Relaxed surfaces of SiCd2Te4 (I-4)

Miller indices refer to the conventional cell with roughly a = 6.2 Å, c = 12.2 Å. A slab's termination, or an adsorbate's site, needn't be the most stable one. Unless it was free, the lattice is the bulk crystal's, which may come from another functional.

A (001) slab (12 Cd, 6 Si and 24 Te atoms), relaxed in r2SCAN+rVV10 with the first 24 atoms held:
42
Lattice="6.1138 0 0 0 12.2275 0 0 0 32.5151" pbc="T T F"
Te 4.255 1.49 11.796
Te 1.859 4.624 11.796
Te 4.255 7.603 11.796
Te 1.859 10.738 11.796
Cd 0 3.057 13.235
Cd 0 9.171 13.235
Te 1.567 1.198 14.674
Te 4.547 4.916 14.674
Te 1.567 7.312 14.674
Te 4.547 11.03 14.674
Si 0 0 16.258
Cd 3.057 3.057 16.258
Si 0 6.114 16.258
Cd 3.057 9.171 16.258
Te 4.916 1.567 17.841
Te 1.198 4.547 17.841
Te 4.916 7.681 17.841
Te 1.198 10.66 17.841
Cd 3.057 0 19.28
Cd 3.057 6.114 19.28
Te 1.49 1.859 20.719
Te 4.624 4.255 20.719
Te 1.49 7.973 20.719
Te 4.624 10.369 20.719
Cd 3.055 0.003 8.445
Te 1.345 2.019 8.637
Te 4.485 4.382 8.553
Te 1.623 7.846 8.559
Te 4.764 10.213 8.633
Cd 6.111 6.11 10.128
Si 3.124 3.161 10.193
Si 2.992 9.069 10.193
Cd 6.112 12.226 10.277
Cd 5.988 0.198 22.297
Cd 0.122 5.918 22.296
Si 3.058 9.169 22.275
Si 3.056 3.058 22.384
Te 4.107 7.428 23.856
Te 2.011 10.914 23.853
Te 4.341 1.641 23.986
Te 1.774 4.479 23.985
Cd 0.003 9.17 23.986

A (100) slab (8 Cd, 4 Si and 16 Te atoms), relaxed in r2SCAN+rVV10 with the first 10 atoms held:
28
Lattice="6.1138 0 0 0 12.0901 0 0 0 26.6851" pbc="T T F"
Cd 3.057 0 11.814
Si 3.057 6.045 11.814
Cd 0 9.068 11.814
Te 1.49 4.461 13.012
Te 4.916 1.584 13.304
Te 4.255 7.629 13.381
Te 1.567 10.506 13.673
Si 0 0 14.871
Cd 3.057 3.023 14.871
Cd 0 6.045 14.871
Te 1.098 10.501 7.331
Te 5.018 1.899 7.374
Cd 2.757 0.51 7.618
Si 5.98 0.027 8.763
Te 4.435 10.486 9.993
Te 1.399 1.568 10.112
Te 4.004 4.292 10.234
Cd 0.619 4.585 10.165
Te 1.635 7.352 10.192
Te 1.422 1.307 16.493
Te 5.167 10.337 16.451
Cd 2.438 10.63 16.52
Te 1.658 7.613 16.573
Te 4.735 4.44 16.692
Si 3.191 6.072 17.922
Cd 0.3 6.555 19.067
Te 4.152 7.944 19.311
Te 1.959 4.456 19.354

A (001) slab (12 Cd, 6 Si and 24 Te atoms), relaxed in r2SCAN+rVV10 with the first 20 atoms held:
42
Lattice="8.6462 0 0 0 8.6462 0 0 0 31.0765" pbc="T T F"
Te 2.368 0.261 11.796
Te 1.955 4.062 11.796
Te 6.691 4.584 11.796
Te 6.278 8.385 11.796
Cd 6.485 2.162 13.235
Cd 2.162 6.485 13.235
Te 0.261 1.955 14.674
Te 4.062 2.368 14.674
Te 4.584 6.278 14.674
Te 8.385 6.691 14.674
Si 0 0 16.258
Cd 4.323 0 16.258
Cd 0 4.323 16.258
Si 4.323 4.323 16.258
Te 6.691 0.261 17.841
Te 6.278 4.062 17.841
Te 2.368 4.584 17.841
Te 1.955 8.385 17.841
Cd 2.162 2.162 19.28
Cd 6.485 6.485 19.28
Te 3.363 5.297 7.588
Cd 2.369 2.758 7.86
Te 4.707 1.507 8.601
Te 8.413 2.357 8.606
Te 8.369 6.302 8.551
Cd 5.566 6.334 8.924
Cd 4.304 3.912 10.125
Si 8.628 4.346 10.191
Si 4.312 8.237 10.214
Cd 0.003 8.615 10.265
Te 0.325 6.361 20.561
Te 3.998 6.608 20.561
Te 4.605 1.863 20.815
Te 8.364 2.457 20.815
Cd 0.355 0.044 22.247
Cd 3.969 4.277 22.244
Si 0.076 4.536 22.277
Si 4.248 8.432 22.278
Te 6.545 5.097 23.686
Te 6.425 7.869 23.688
Te 1.802 4.35 24.004
Te 2.522 8.619 24.006

A (102) slab (10 Cd, 5 Si and 20 Te atoms), relaxed in r2SCAN+rVV10 with the first 20 atoms held:
35
Lattice="6.1138 0 0 0 17.1954 0 0 0 27.3547" pbc="T T F"
Cd 0 4.202 11.489
Si 0 8.501 11.489
Te 4.916 10.729 11.513
Cd 0 17.098 11.489
Te 4.255 2.076 11.568
Te 4.624 14.663 11.669
Te 1.49 12.959 13.354
Cd 3.057 6.327 13.638
Cd 3.057 10.626 13.638
Si 3.057 14.924 13.638
Te 1.198 8.5 13.717
Te 1.859 17.153 13.662
Te 1.567 3.891 13.819
Te 4.547 2.188 15.503
Si 0 4.153 15.787
Te 4.916 6.381 15.812
Cd 0 12.751 15.787
Cd 0 17.05 15.787
Te 4.255 14.924 15.866
Te 4.624 10.315 15.968
Te 3.959 2.16 6.988
Cd 0.196 2.108 8.235
Te 0.897 8.307 9.139
Te 1.676 17.139 9.209
Si 3.061 2.086 9.328
Te 1.727 4.272 9.267
Cd 3.175 9.191 10.138
Te 4.451 6.577 11.211
Cd 2.725 6.042 17.472
Te 1.417 8.581 17.536
Si 3.021 10.466 17.894
Te 1.141 3.908 17.981
Te 1.736 12.682 18.081
Cd 0.163 10.684 19.171
Te 3.895 10.119 20.218

A (112) slab (8 Cd, 4 Si and 16 Te atoms), relaxed in r2SCAN+rVV10 with the first 10 atoms held:
28
Lattice="7.4318 0 0 0 8.6462 0 0 0 28.5748" pbc="T T F"
Si 2.402 0 11.84
Cd 6.118 2.162 11.84
Cd 2.402 4.323 11.84
Te 6.183 6.278 14.223
Te 2.553 0.261 14.352
Te 5.879 2.368 14.648
Te 2.313 4.062 14.687
Cd 7.319 0 15.357
Si 7.319 4.323 15.357
Cd 3.603 6.485 15.357
Te 3.686 2.475 7.196
Te 4.012 6.355 7.185
Te 7.384 3.852 7.496
Si 5.065 4.255 8.292
Cd 4.341 0.195 8.535
Cd 1.613 5.776 8.498
Te 1.284 1.936 10.64
Te 5.062 4.553 10.818
Te 0.964 6.69 11.072
Te 4.838 8.36 11.234
Te 3.647 1.864 17.588
Te 0.031 4.524 17.894
Cd 4.68 4.35 18.244
Te 3.284 6.723 18.213
Te 7.088 8.243 18.186
Cd 0.983 1.947 18.326
Si 4.729 0.077 19.11
Te 4.717 0.438 21.418

A (103) slab (8 Cd, 4 Si and 16 Te atoms), relaxed in r2SCAN+rVV10 with the first 11 atoms held:
28
Lattice="6.1138 0 0 -3.0569 10.9838 0 0 0 26.916" pbc="T T F"
Te 1.198 6.217 11.357
Cd 3.057 8.317 11.695
Te 1.49 10.661 11.873
Si 0 1.549 12.537
Te 4.916 3.73 12.996
Te -1.49 7.557 13.92
Cd 0 9.981 14.219
Te 1.198 1.113 14.722
Cd 3.057 3.213 15.06
Te 1.49 5.557 15.238
Si 3.057 7.429 15.901
Te 1.382 6.82 7.108
Te 4.285 0.44 7.373
Cd 2.566 9.173 8.022
Te 4.524 4.761 8.503
Cd -0.406 2.226 8.731
Si 0.006 6.635 9.112
Te -1.195 8.838 9.644
Te 1.61 1.669 10.591
Cd 3.034 4.154 10.793
Te 1.927 9.667 16.369
Te 4.608 2.398 17.33
Cd -0.039 4.924 17.543
Cd -0.338 9.301 17.863
Te -1.894 7.008 18.143
Si 2.622 2.482 18.787
Te 1.527 0.391 19.281
Te 1.646 4.422 19.811

A (101) slab (6 Cd, 3 Si and 12 Te atoms), relaxed in r2SCAN+rVV10 with the first 9 atoms held:
21
Lattice="6.1138 0 0 -3.0569 6.774 0 0 0 30.133" pbc="T T F"
Te -1.859 4.721 12.031
Cd 0 2.636 12.646
Te 4.624 0.383 13.59
Te 1.859 3.377 14.69
Si 3.057 1.256 15.374
Te -1.567 6.076 15.728
Cd 0 3.953 16.738
Te 4.255 1.962 17.487
Cd 3.057 6.651 18.102
Te 3.946 3.068 7.734
Cd 0.133 4.202 8.438
Te 1.873 6.161 9.165
Si 3.057 3.993 9.916
Te 1.396 2.061 10.263
Cd 0.034 6.725 11.314
Te 1.565 4.398 18.984
Te 1.886 0.585 20.107
Si -0.031 5.18 20.839
Te 4.427 3.385 21.261
Cd -0.406 0.975 21.657
Te 1.28 5.704 22.872

A (123) slab (10 Cd, 5 Si and 20 Te atoms), relaxed in r2SCAN+rVV10 with the first 14 atoms held:
35
Lattice="7.4318 0 0 -2.5147 13.4375 0 0 0 27.3922" pbc="T T F"
Te 4.654 2.771 11.715
Si 4.805 12.026 11.809
Te 1.328 0.661 11.981
Cd 1.089 9.939 12.374
Te 2.379 12.453 12.386
Cd 4.805 7.853 12.94
Te -1.491 10.435 13.414
Te 2.139 7.864 13.978
Si 4.805 3.681 14.071
Te 6.245 5.753 14.244
Cd 1.089 1.595 14.637
Te 2.379 4.108 14.649
Cd 2.29 12.946 15.202
Te 5.941 2.09 15.677
Te 0.848 4.392 8.284
Te 4.494 11.567 9.359
Cd -1.18 9.582 9.471
Te 1.36 8.594 9.573
Si 0.203 6.306 9.832
Te 5.123 6.921 10.021
Cd 3.227 4.66 10.127
Cd -0.024 2.954 10.891
Te 1.179 5.367 11.905
Te -0.353 13.032 16.211
Si 2.241 8.852 16.351
Cd 5.757 7.198 16.589
Te 3.736 10.885 16.603
Te -0.047 9.297 17.171
Cd 2.936 4.397 17.383
Te 3.34 7.163 17.96
Si 2.128 0.521 18.619
Cd 2.938 12.519 18.851
Te 7.194 1.205 19.051
Te 3.518 2.526 19.22
Te 0.509 12.152 20.064
